Relaxed structures from a DFT study of these cases:
- dimethylbis(methylcyclopentadienyl)hafnium adsorbed on a full inhibitor layer of aniline (bound by aniline + OH* → C6H6N* + H2O; 4.2 per nm²) on amorphous HfO2 with 6.7 OH per nm²
- the reaction [C6H6N]* + Hf(MeCp)2Me2 → Me* + [C6H6N]Hf(MeCp)2Me (Hf(MeCp)2Me2 = dimethylbis(methylcyclopentadienyl)hafnium) at a full inhibitor layer of aniline (bound by aniline + OH* → C6H6N* + H2O; 4.2 per nm²) on amorphous HfO2 with 6.7 OH per nm²
- the reaction O-H* + Hf(MeCp)2Me2 → O-Hf(MeCp)2Me* + CH4 (Hf(MeCp)2Me2 = dimethylbis(methylcyclopentadienyl)hafnium) at a full inhibitor layer of aniline (bound by aniline + OH* → C6H6N* + H2O; 4.2 per nm²) on amorphous HfO2 with 6.7 OH per nm²
- the reaction O-H* + Hf(MeCp)2Me2 → O-Hf(MeCp)Me2* + MeCpH (Hf(MeCp)2Me2 = dimethylbis(methylcyclopentadienyl)hafnium) at a full inhibitor layer of aniline (bound by aniline + OH* → C6H6N* + H2O; 4.2 per nm²) on amorphous HfO2 with 6.7 OH per nm²
- dimethylbis(methylcyclopentadienyl)hafnium adsorbed on a full inhibitor layer of aniline (bound by aniline + OH* → C6H6N* + H2O; 4.2 per nm²), less one molecule per cell, on amorphous HfO2 with 6.7 OH per nm²
- the reaction [C6H6N]* + Hf(MeCp)2Me2 → Me* + [C6H6N]Hf(MeCp)2Me (Hf(MeCp)2Me2 = dimethylbis(methylcyclopentadienyl)hafnium) at a full inhibitor layer of aniline (bound by aniline + OH* → C6H6N* + H2O; 4.2 per nm²), less one molecule per cell, on amorphous HfO2 with 6.7 OH per nm²
- the reaction O-H* + Hf(MeCp)2Me2 → O-Hf(MeCp)2Me* + CH4 (Hf(MeCp)2Me2 = dimethylbis(methylcyclopentadienyl)hafnium) at a full inhibitor layer of aniline (bound by aniline + OH* → C6H6N* + H2O; 4.2 per nm²), less one molecule per cell, on amorphous HfO2 with 6.7 OH per nm²
- the reaction O-H* + Hf(MeCp)2Me2 → O-Hf(MeCp)Me2* + MeCpH (Hf(MeCp)2Me2 = dimethylbis(methylcyclopentadienyl)hafnium) at a full inhibitor layer of aniline (bound by aniline + OH* → C6H6N* + H2O; 4.2 per nm²), less one molecule per cell, on amorphous HfO2 with 6.7 OH per nm²

They can include metastable forms and reference structures, such as a clean host or a free molecule. Learned potentials proposed many of the starting structures, and made any amorphous part.

A slab (C25H36Hf28N4O58), relaxed in r2SCAN+rVV10 with the first 49 atoms held:
151
Lattice="11.0452 0 0 -0.3012 10.8186 0 0 0 35" pbc="T T F"
H 3.936 6.808 6
O 4.147 7.473 6.655
H 0.503 1.544 7.021
H 2.618 3.776 7.005
O 1.034 0.885 7.479
O 1.971 3.436 7.627
H 6.892 8.544 7.691
O 1.544 9.102 7.869
O 9.528 8.735 8.066
Hf 3.057 7.979 8.209
H 4.377 10.627 8.22
O 2.018 6.307 8.3
O 4.565 9.685 8.311
O 6.901 8.257 8.61
Hf -0.088 9.996 8.559
O 10.165 4.413 8.75
Hf 2.333 1.742 8.914
O 4.261 1.958 8.916
Hf 1.026 4.792 8.981
H 6.879 6.044 8.958
O 9.872 0.572 9.287
O 6.962 5.309 9.578
O 7.571 2.533 9.751
Hf 8.725 8.243 9.782
O 1.72 0.124 9.932
Hf 5.617 9.168 10.042
O 1.548 3.061 10.13
Hf 8.717 4.309 10.109
O 3.958 7.954 10.117
Hf 5.618 2.347 10.356
O 9.403 6.454 10.389
O 10.53 9.066 10.431
O 5.564 0.263 10.567
Hf 8.797 1.012 10.78
O 7.66 9.826 10.836
O 0.983 5.385 10.872
O 5.046 4.194 10.951
O 6.887 7.56 10.973
O 9.74 2.813 11.216
Hf 6.206 5.764 11.69
O 1.466 8.172 11.661
Hf 0.733 10.249 11.7
Hf -0.152 6.857 11.828
Hf 0.517 3.438 11.92
O 7.726 4.499 11.956
O 4.279 2.079 12.061
O 6.846 1.814 12.203
Hf 3.387 7.977 12.179
O 5.192 9.052 12.168
O 9.965 0.188 12.261
O 1.003 1.493 12.35
O 4.176 6.126 12.349
Hf 5.153 0.293 12.646
O 10.277 5.035 12.583
O 2.791 10.185 12.557
Hf 4.046 3.957 12.814
O 9.396 8.112 12.796
Hf 7.374 8.69 12.761
O 2.073 4.03 13.153
O 6.745 6.888 13.477
O 6.698 10.459 13.513
Hf 7.48 3.153 13.566
O 5.808 4.335 13.609
O 0.435 9.919 13.723
O 0.371 6.869 13.904
Hf 10.776 1.071 13.984
O -0.051 3.151 14.192
O 8.85 1.752 14.297
O 3.002 8.106 14.262
O 4.456 0.042 14.567
Hf 10.234 5.145 14.563
O 3.876 2.827 14.812
O 8.287 4.698 14.823
Hf 10.144 8.616 14.752
Hf 2.222 10.077 14.776
O 7.922 8.747 14.892
O 6.498 1.908 14.959
H 5.701 4.962 14.983
O 1.579 1.232 15.081
Hf 1.876 3.347 15.097
Hf 7.899 0.155 15.174
O 3.218 5.255 15.184
Hf 7.478 6.658 15.387
Hf 1.891 6.802 15.362
O 9.615 10.54 15.378
O 9.492 6.822 15.593
O 0.756 5.016 15.794
O 0.943 8.64 15.836
Hf 4.855 1.496 15.912
O 5.817 5.387 15.908
O 6.524 0.148 16.724
H 7.564 3.502 16.652
N 3.112 10.684 16.865
Hf 4.169 4.855 16.989
O 2.58 3.444 17.143
H 3.881 10.051 17.094
H 0.848 0.539 17.23
N 6.928 7.369 17.289
N 2.792 6.718 17.378
H 3.515 7.442 17.418
H 9.462 8.152 17.526
H 6.306 10.402 17.513
N 5.165 2.897 17.691
C 7.587 3.296 17.712
H 6.077 6.967 17.67
H 2.184 2.951 17.874
H 9.681 3.709 17.878
C 2.815 0.304 18.062
C 1.47 0.694 18.102
H 0.669 5.27 18.08
C 7.409 8.337 18.142
C 8.765 8.708 18.142
H 4.474 2.585 18.376
C 6.408 2.955 18.378
C 8.779 3.421 18.414
C 1.975 6.915 18.519
C 0.879 6.081 18.766
C 4.853 5.616 18.994
C 9.244 9.678 19.006
H 10.304 9.897 18.998
H 5.521 8.693 19.125
C 6.565 8.992 19.068
H 4.617 0.14 19.234
C 3.574 0.45 19.237
C 0.934 1.273 19.248
H 10.935 1.566 19.244
H 3.064 8.629 19.216
H 5.876 5.344 19.268
H 4.663 6.63 19.351
C 2.221 7.972 19.399
H 4.196 4.982 19.624
C 6.463 2.722 19.756
C 8.825 3.206 19.787
C 0.046 6.326 19.85
C 7.057 9.964 19.933
C 8.399 10.326 19.901
H 10.224 5.694 20.003
H 5.55 2.479 20.289
H 9.753 3.322 20.335
C 3.025 1.004 20.385
C 1.704 1.445 20.394
C 7.657 2.851 20.451
C 1.391 8.205 20.485
H 9.081 0.267 20.572
H 6.383 10.442 20.636
C 0.293 7.385 20.716
H 1.599 9.044 21.14
H 3.635 1.101 21.276
H 1.28 1.894 21.283
H 7.669 2.683 21.522
H 10.672 7.58 21.547

A molecule (C19H23HfN), relaxed in r2SCAN+rVV10:
44
C19H23HfN
N 0.099 -1.702 -0.153
C -0.677 -2.494 -0.963
C -0.54 -3.896 -0.985
C -1.331 -4.679 -1.808
C -2.289 -4.105 -2.639
C -2.436 -2.723 -2.63
C -1.649 -1.927 -1.81
H 0.742 -2.261 0.4
H 0.202 -4.36 -0.343
H -1.199 -5.755 -1.799
H -2.906 -4.722 -3.28
H -3.175 -2.253 -3.27
H -1.777 -0.85 -1.821
Hf 0.242 0.32 0.354
C -0.815 0.511 2.639
C -0.81 1.836 2.119
C -0.077 3.004 2.693
C -1.678 1.845 1.006
C -2.198 0.54 0.825
C -1.679 -0.279 1.855
H -0.248 0.179 3.495
H 0.889 2.709 3.106
H -0.652 3.459 3.504
H 0.095 3.778 1.944
H -1.894 2.702 0.388
H -2.887 0.227 0.055
H -1.87 -1.333 1.977
C 0.712 2.455 -0.891
C 1.994 1.904 -0.675
C 3.109 2.534 0.092
C 2.053 0.689 -1.406
C 0.833 0.509 -2.087
C -0.013 1.59 -1.754
H 0.358 3.389 -0.481
H 3.711 3.163 -0.569
H 3.77 1.785 0.527
H 2.734 3.167 0.898
H 2.889 0.006 -1.417
H 0.566 -0.341 -2.696
H -1.019 1.748 -2.114
C 1.974 -0.028 1.738
H 1.715 -0.83 2.439
H 2.867 -0.345 1.188
H 2.266 0.831 2.35

A slab (C38H54Hf29N4O59), relaxed in r2SCAN+rVV10 with the first 49 atoms held:
184
Lattice="11.0452 0 0 -0.3012 10.8186 0 0 0 32.5" pbc="T T F"
H 3.936 6.808 6
O 4.147 7.473 6.655
H 0.503 1.544 7.021
H 2.618 3.776 7.005
O 1.034 0.885 7.479
O 1.971 3.436 7.627
H 6.892 8.544 7.691
O 1.544 9.102 7.87
O 9.528 8.735 8.066
Hf 3.057 7.979 8.209
H 4.377 10.627 8.22
O 2.018 6.307 8.3
O 4.565 9.685 8.312
O 6.901 8.257 8.61
Hf -0.088 9.996 8.559
O 10.165 4.413 8.75
Hf 2.333 1.742 8.914
O 4.261 1.958 8.916
Hf 1.026 4.792 8.981
H 6.879 6.044 8.958
O 9.872 0.572 9.287
O 6.962 5.309 9.578
O 7.571 2.533 9.751
Hf 8.725 8.243 9.782
O 1.72 0.124 9.932
Hf 5.617 9.168 10.042
O 1.548 3.061 10.13
Hf 8.717 4.309 10.109
O 3.958 7.954 10.117
Hf 5.618 2.347 10.356
O 9.403 6.454 10.389
O 10.53 9.066 10.431
O 5.564 0.263 10.567
Hf 8.797 1.012 10.78
O 7.66 9.826 10.836
O 0.983 5.385 10.872
O 5.046 4.194 10.951
O 6.887 7.56 10.973
O 9.74 2.813 11.216
Hf 6.206 5.764 11.69
O 1.466 8.172 11.661
Hf 0.733 10.249 11.7
Hf -0.152 6.857 11.828
Hf 0.517 3.438 11.92
O 7.726 4.499 11.956
O 4.279 2.079 12.061
O 6.846 1.814 12.203
Hf 3.387 7.977 12.179
O 5.192 9.052 12.168
O 9.969 0.187 12.261
O 1.003 1.495 12.355
O 4.178 6.127 12.355
Hf 5.149 0.294 12.647
O 10.283 5.038 12.592
O 2.791 10.194 12.553
Hf 4.043 3.951 12.817
O 9.396 8.112 12.802
Hf 7.369 8.688 12.763
O 2.069 4.031 13.145
O 6.748 6.885 13.479
O 6.698 10.459 13.514
Hf 7.482 3.154 13.565
O 5.809 4.336 13.612
O 0.439 9.911 13.73
O 0.386 6.874 13.907
Hf 10.779 1.072 13.988
O -0.048 3.157 14.211
O 2.986 8.112 14.242
O 8.853 1.755 14.297
O 4.457 0.038 14.566
Hf 10.245 5.151 14.576
Hf 10.137 8.615 14.748
O 3.871 2.814 14.787
O 8.293 4.706 14.82
Hf 2.227 10.094 14.779
O 7.916 8.742 14.897
O 6.497 1.911 14.953
H 5.719 4.945 14.983
O 1.579 1.226 15.082
Hf 1.875 3.363 15.1
Hf 7.895 0.161 15.174
O 3.182 5.209 15.18
Hf 7.48 6.651 15.391
Hf 1.899 6.831 15.369
O 9.613 10.537 15.37
O 9.495 6.828 15.598
O 0.754 5.043 15.828
Hf 4.85 1.505 15.915
O 5.828 5.382 15.907
O 0.951 8.626 15.87
H 7.598 3.481 16.629
O 6.516 0.161 16.715
N 3.12 10.689 16.862
Hf 4.152 4.901 16.965
O 2.607 3.433 17.121
O 3.071 6.76 17.125
H 3.868 10.018 17.052
H 0.939 0.788 17.272
N 6.956 7.326 17.329
H 9.45 8.24 17.451
H 6.281 10.417 17.506
N 5.191 2.908 17.663
C 7.606 3.349 17.7
H 6.079 6.972 17.7
H 2.224 2.972 17.879
H 9.676 3.865 17.883
H 3.068 7.302 17.922
C 2.85 0.255 18.093
C 7.41 8.355 18.119
C 8.743 8.8 18.052
C 1.552 0.782 18.166
H 4.495 2.624 18.355
C 6.422 3.014 18.363
C 8.775 3.571 18.416
H 10.217 10.184 18.711
C 9.182 9.878 18.802
N 4.575 5.427 18.953
C 6.56 9.024 19.029
H 5.54 8.669 19.146
H 5.405 4.889 19.208
C 3.601 0.206 19.279
H 4.301 10.607 19.251
C 1.057 1.288 19.365
H 0.049 1.692 19.39
H 2.29 6.775 19.488
C 8.325 10.551 19.668
C 6.455 2.869 19.757
C 8.795 3.461 19.803
C 7.016 10.094 19.791
C 4.355 6.345 19.966
C 3.145 7.051 20.098
H 8.97 0.578 20.247
H 5.542 2.604 20.284
H 9.693 3.682 20.366
C 3.092 0.692 20.475
C 1.82 1.253 20.528
C 7.629 3.096 20.466
H -0.054 7.09 20.463
H 6.335 10.583 20.481
H 6.298 6.056 20.835
C 5.363 6.602 20.915
H 8.401 7.557 20.943
H 1.156 4.158 21.119
C 2.99 8.022 21.082
C 10.387 6.576 21.198
H 2.048 8.554 21.153
H 10.751 9.594 21.251
H 3.698 0.629 21.373
C 9.009 6.816 21.442
H 1.421 1.629 21.461
H 7.628 3.006 21.546
H 1.925 5.522 21.921
C 5.19 7.552 21.906
C 1.095 4.819 21.991
C 10.816 5.505 22.026
C 4.01 8.29 21.986
H 8.296 9.707 22.318
C 10.526 9.652 22.306
C 8.592 5.921 22.45
H 5.99 7.732 22.617
C 9.705 5.124 22.812
H 3.88 9.035 22.761
H 1.243 4.208 22.882
H 7.609 5.863 22.892
C 9.224 9.705 22.871
H 1.484 9.63 23.279
C 0.409 9.691 23.367
Hf 10.209 7.512 23.518
H 9.716 4.359 23.575
H 1.993 6.996 23.734
C 9.347 9.81 24.279
C 1.125 6.885 24.392
C 10.728 9.774 24.578
H 1.085 5.832 24.694
H 7.305 9.58 24.903
H 7.915 7.191 25.242
C 8.233 10.041 25.243
C 8.985 6.97 25.313
H 1.331 7.478 25.29
H 8.35 0.296 25.351
H 9.072 5.896 25.509
H 0.109 9.793 25.571
H 9.359 7.497 26.199
H 8.464 9.644 26.23

A slab (C38H54Hf29N4O59), relaxed in r2SCAN+rVV10 with the first 49 atoms held:
184
Lattice="11.0452 0 0 -0.3012 10.8186 0 0 0 32.5" pbc="T T F"
H 3.936 6.808 6
O 4.147 7.473 6.655
H 0.503 1.544 7.021
H 2.618 3.776 7.005
O 1.034 0.885 7.479
O 1.971 3.436 7.627
H 6.892 8.544 7.691
O 1.544 9.102 7.87
O 9.528 8.735 8.066
Hf 3.057 7.979 8.209
H 4.377 10.627 8.22
O 2.018 6.307 8.3
O 4.565 9.685 8.312
O 6.901 8.257 8.61
Hf -0.088 9.996 8.559
O 10.165 4.413 8.75
Hf 2.333 1.742 8.914
O 4.261 1.958 8.916
Hf 1.026 4.792 8.981
H 6.879 6.044 8.958
O 9.872 0.572 9.287
O 6.962 5.309 9.578
O 7.571 2.533 9.751
Hf 8.725 8.243 9.782
O 1.72 0.124 9.932
Hf 5.617 9.168 10.042
O 1.548 3.061 10.13
Hf 8.717 4.309 10.109
O 3.958 7.954 10.117
Hf 5.618 2.347 10.356
O 9.403 6.454 10.389
O 10.53 9.066 10.431
O 5.564 0.263 10.567
Hf 8.797 1.012 10.78
O 7.66 9.826 10.836
O 0.983 5.385 10.872
O 5.046 4.194 10.951
O 6.887 7.56 10.973
O 9.74 2.813 11.216
Hf 6.206 5.764 11.69
O 1.466 8.172 11.661
Hf 0.733 10.249 11.7
Hf -0.152 6.857 11.828
Hf 0.517 3.438 11.92
O 7.726 4.499 11.956
O 4.279 2.079 12.061
O 6.846 1.814 12.203
Hf 3.387 7.977 12.179
O 5.192 9.052 12.168
O 9.967 0.186 12.263
O 1 1.494 12.353
O 4.179 6.127 12.355
Hf 5.148 0.294 12.647
O 10.284 5.038 12.595
O 2.791 10.195 12.552
Hf 4.045 3.952 12.818
O 9.396 8.111 12.804
Hf 7.369 8.689 12.764
O 2.07 4.023 13.141
O 6.751 6.886 13.481
O 6.698 10.459 13.516
Hf 7.484 3.153 13.567
O 5.812 4.336 13.611
O 0.439 9.91 13.729
O 0.386 6.872 13.907
Hf 10.778 1.07 13.987
O -0.049 3.156 14.21
O 2.987 8.113 14.238
O 8.853 1.753 14.3
O 4.457 0.041 14.568
Hf 10.247 5.152 14.579
Hf 10.14 8.615 14.748
O 3.877 2.818 14.791
O 8.296 4.708 14.82
Hf 2.227 10.096 14.778
O 7.916 8.742 14.9
O 6.498 1.913 14.958
H 5.733 4.941 14.976
O 1.58 1.225 15.074
Hf 1.875 3.358 15.095
Hf 7.893 0.16 15.177
O 3.182 5.206 15.16
Hf 7.481 6.657 15.394
Hf 1.904 6.831 15.364
O 9.614 10.536 15.372
O 9.497 6.831 15.606
O 0.759 5.038 15.831
Hf 4.85 1.504 15.921
O 5.839 5.378 15.902
O 0.952 8.623 15.867
H 7.633 3.478 16.648
O 6.508 0.161 16.714
Hf 4.155 4.891 16.943
N 3.105 10.691 16.862
O 2.628 3.406 17.106
O 3.107 6.766 17.094
H 3.848 10.019 17.068
H 0.9 0.744 17.251
N 6.93 7.337 17.329
H 9.391 8.337 17.452
H 6.255 10.406 17.498
N 5.217 2.906 17.665
C 7.626 3.379 17.724
H 6.059 6.963 17.692
H 2.201 3.028 17.885
H 9.679 3.951 17.924
H 3.092 7.289 17.905
C 2.824 0.279 18.082
C 1.516 0.782 18.141
C 7.349 8.376 18.124
C 8.665 8.87 18.055
H 4.514 2.629 18.354
C 6.436 3.04 18.376
C 8.777 3.652 18.452
H 10.088 10.307 18.711
C 9.065 9.964 18.804
N 4.502 5.382 18.951
C 6.477 9.011 19.04
H 5.324 4.85 19.239
H 5.47 8.622 19.16
C 3.578 0.283 19.267
C 1.024 1.341 19.318
H 0.012 1.738 19.33
H 4.282 10.692 19.251
H 2.19 6.741 19.381
C 8.187 10.601 19.676
C 6.455 2.931 19.775
C 8.777 3.588 19.843
C 6.898 10.094 19.805
C 4.235 6.3 19.949
C 3.025 7.017 20.017
H 8.795 0.655 20.238
H 5.541 2.658 20.296
C 3.071 0.819 20.443
H 9.664 3.851 20.409
C 1.797 1.376 20.475
C 7.61 3.211 20.496
H 6.203 10.552 20.503
H 10.599 8.231 20.691
H 6.128 5.998 20.921
C 5.197 6.558 20.944
H 1.928 8.593 20.943
C 2.852 8.028 20.956
H 7.987 7.888 21.109
H 3.68 0.802 21.341
H 1.404 1.801 21.39
C 10.162 7.504 21.359
H 7.589 3.15 21.579
C 8.781 7.322 21.576
H 10.258 10.492 21.62
C 4.991 7.527 21.907
C 3.831 8.3 21.902
C -0.184 6.593 22.186
H 0.891 6.49 22.253
C 8.629 6.273 22.518
H 8.04 0.408 22.592
H 3.69 9.08 22.642
H 5.752 7.701 22.658
C 10.419 10.373 22.681
H 1.375 9.384 22.79
C 9.911 5.802 22.885
H 7.693 5.888 22.895
H 10.352 3.725 23.088
C 0.516 9.793 23.297
H 8.751 1.793 23.421
C 8.552 0.72 23.504
C 10.211 4.605 23.724
Hf 9.705 8.228 23.724
H 6.97 9.068 23.686
C 9.529 10.793 23.698
H 7.874 0.574 24.344
H 0.076 4.735 24.309
H 9.396 4.385 24.416
C 7.588 8.521 24.406
H 7.094 7.563 24.598
C 0.327 9.846 24.694
C 10.118 10.444 24.938
H 7.565 9.094 25.339
H 1.003 9.462 25.442
H 0.347 6.811 25.567
C 10.356 7.168 25.582
H 9.721 6.294 25.764
H 9.665 10.595 25.907
H 10.26 7.828 26.45

A slab (C38H54Hf29N4O59), relaxed in r2SCAN+rVV10 with the first 49 atoms held:
184
Lattice="11.0452 0 0 -0.3012 10.8186 0 0 0 32.5" pbc="T T F"
H 3.936 6.808 6
O 4.147 7.473 6.655
H 0.503 1.544 7.021
H 2.618 3.776 7.005
O 1.034 0.885 7.479
O 1.971 3.436 7.627
H 6.892 8.544 7.691
O 1.544 9.102 7.87
O 9.528 8.735 8.066
Hf 3.057 7.979 8.209
H 4.377 10.627 8.22
O 2.018 6.307 8.3
O 4.565 9.685 8.312
O 6.901 8.257 8.61
Hf -0.088 9.996 8.559
O 10.165 4.413 8.75
Hf 2.333 1.742 8.914
O 4.261 1.958 8.916
Hf 1.026 4.792 8.981
H 6.879 6.044 8.958
O 9.872 0.572 9.287
O 6.962 5.309 9.578
O 7.571 2.533 9.751
Hf 8.725 8.243 9.782
O 1.72 0.124 9.932
Hf 5.617 9.168 10.042
O 1.548 3.061 10.13
Hf 8.717 4.309 10.109
O 3.958 7.954 10.117
Hf 5.618 2.347 10.356
O 9.403 6.454 10.389
O 10.53 9.066 10.431
O 5.564 0.263 10.567
Hf 8.797 1.012 10.78
O 7.66 9.826 10.836
O 0.983 5.385 10.872
O 5.046 4.194 10.951
O 6.887 7.56 10.973
O 9.74 2.813 11.216
Hf 6.206 5.764 11.69
O 1.466 8.172 11.661
Hf 0.733 10.249 11.7
Hf -0.152 6.857 11.828
Hf 0.517 3.438 11.92
O 7.726 4.499 11.956
O 4.279 2.079 12.061
O 6.846 1.814 12.203
Hf 3.387 7.977 12.179
O 5.192 9.052 12.168
O 9.967 0.187 12.262
O 1.002 1.494 12.352
O 4.178 6.127 12.353
Hf 5.154 0.296 12.648
O 10.283 5.038 12.591
O 2.789 10.192 12.554
Hf 4.043 3.953 12.817
O 9.397 8.11 12.803
Hf 7.372 8.688 12.762
O 2.069 4.03 13.145
O 6.749 6.885 13.478
O 6.701 10.458 13.511
Hf 7.481 3.155 13.565
O 5.809 4.338 13.61
O 0.438 9.911 13.729
O 0.389 6.87 13.907
Hf 10.779 1.072 13.987
O -0.048 3.156 14.208
O 2.985 8.112 14.244
O 8.853 1.758 14.299
O 4.456 0.04 14.565
Hf 10.246 5.15 14.576
O 3.872 2.817 14.787
O 8.294 4.708 14.816
Hf 10.139 8.617 14.752
Hf 2.228 10.092 14.775
O 6.491 1.91 14.947
O 7.917 8.742 14.897
H 5.718 4.949 14.978
O 1.58 1.227 15.078
Hf 1.875 3.36 15.1
Hf 7.895 0.161 15.173
O 3.184 5.215 15.179
Hf 7.481 6.652 15.389
Hf 1.896 6.829 15.374
O 9.613 10.539 15.369
O 9.497 6.827 15.596
O 0.755 5.037 15.829
Hf 4.847 1.505 15.916
O 5.829 5.386 15.903
O 0.946 8.625 15.869
H 7.598 3.465 16.587
O 6.514 0.163 16.708
N 3.117 10.685 16.862
Hf 4.154 4.902 16.964
O 2.623 3.422 17.117
O 3.052 6.746 17.142
H 3.864 10.015 17.061
H 0.928 0.762 17.256
N 6.954 7.332 17.33
H 9.457 8.217 17.457
H 6.282 10.422 17.502
N 5.209 2.91 17.659
C 7.623 3.342 17.659
H 6.073 6.989 17.699
H 9.699 3.852 17.802
H 2.209 3.018 17.89
H 3.04 7.273 17.95
C 8.753 8.795 18.044
C 2.843 0.267 18.087
C 1.542 0.786 18.147
C 7.415 8.365 18.11
C 6.449 3.019 18.343
H 4.519 2.634 18.361
C 8.805 3.568 18.352
H 10.239 10.172 18.693
C 9.199 9.879 18.781
N 4.59 5.422 18.951
C 6.568 9.054 19.008
H 5.544 8.71 19.127
H 5.432 4.895 19.187
C 3.593 0.251 19.274
C 1.05 1.338 19.327
H 0.041 1.738 19.34
H 4.293 10.649 19.26
H 2.294 6.728 19.56
C 8.345 10.573 19.631
C 6.505 2.889 19.738
C 8.848 3.471 19.739
C 7.032 10.131 19.756
C 4.385 6.34 19.967
C 3.165 7.021 20.14
H 8.996 0.607 20.198
H 5.599 2.635 20.283
H 9.759 3.699 20.279
H -0.077 7.567 20.32
C 7.692 3.118 20.424
H 6.353 10.636 20.437
C 3.088 0.782 20.454
C 1.82 1.353 20.487
H 6.364 6.096 20.762
C 5.422 6.624 20.876
H 8.351 7.643 20.863
C 10.45 6.908 21.001
C 3.033 8.002 21.118
H 2.085 8.518 21.224
C 9.062 6.948 21.287
H -0.216 9.877 21.306
H 3.696 0.75 21.352
H 1.427 1.773 21.405
H 7.706 3.037 21.506
C -0.026 5.848 21.746
H 1.019 5.573 21.761
C 5.271 7.581 21.863
C 4.082 8.299 21.979
C 8.787 5.912 22.208
H 8.313 9.823 22.232
C 10.54 9.844 22.346
C 9.991 5.221 22.492
H 6.096 7.781 22.54
H 7.826 5.681 22.644
H 10.208 3.104 22.738
H 3.966 9.051 22.75
C 9.208 9.813 22.837
C 10.13 4.008 23.352
Hf 10.236 7.61 23.382
H 1.44 9.816 23.429
C 0.361 9.834 23.459
H 2.024 7.185 23.66
H 9.265 3.884 24.004
H -0.022 4.049 23.977
C 1.147 6.992 24.285
C 9.248 9.815 24.252
H 1.149 5.918 24.501
C 10.611 9.801 24.629
H 7.172 9.514 24.704
H 7.9 7.078 24.988
C 8.976 6.899 25.091
H 9.104 5.821 25.235
H 1.308 7.516 25.233
C 8.071 9.933 25.16
H 8.171 0.167 25.379
H -0.066 9.755 25.644
H 9.293 7.389 26.019
H 8.235 9.424 26.109
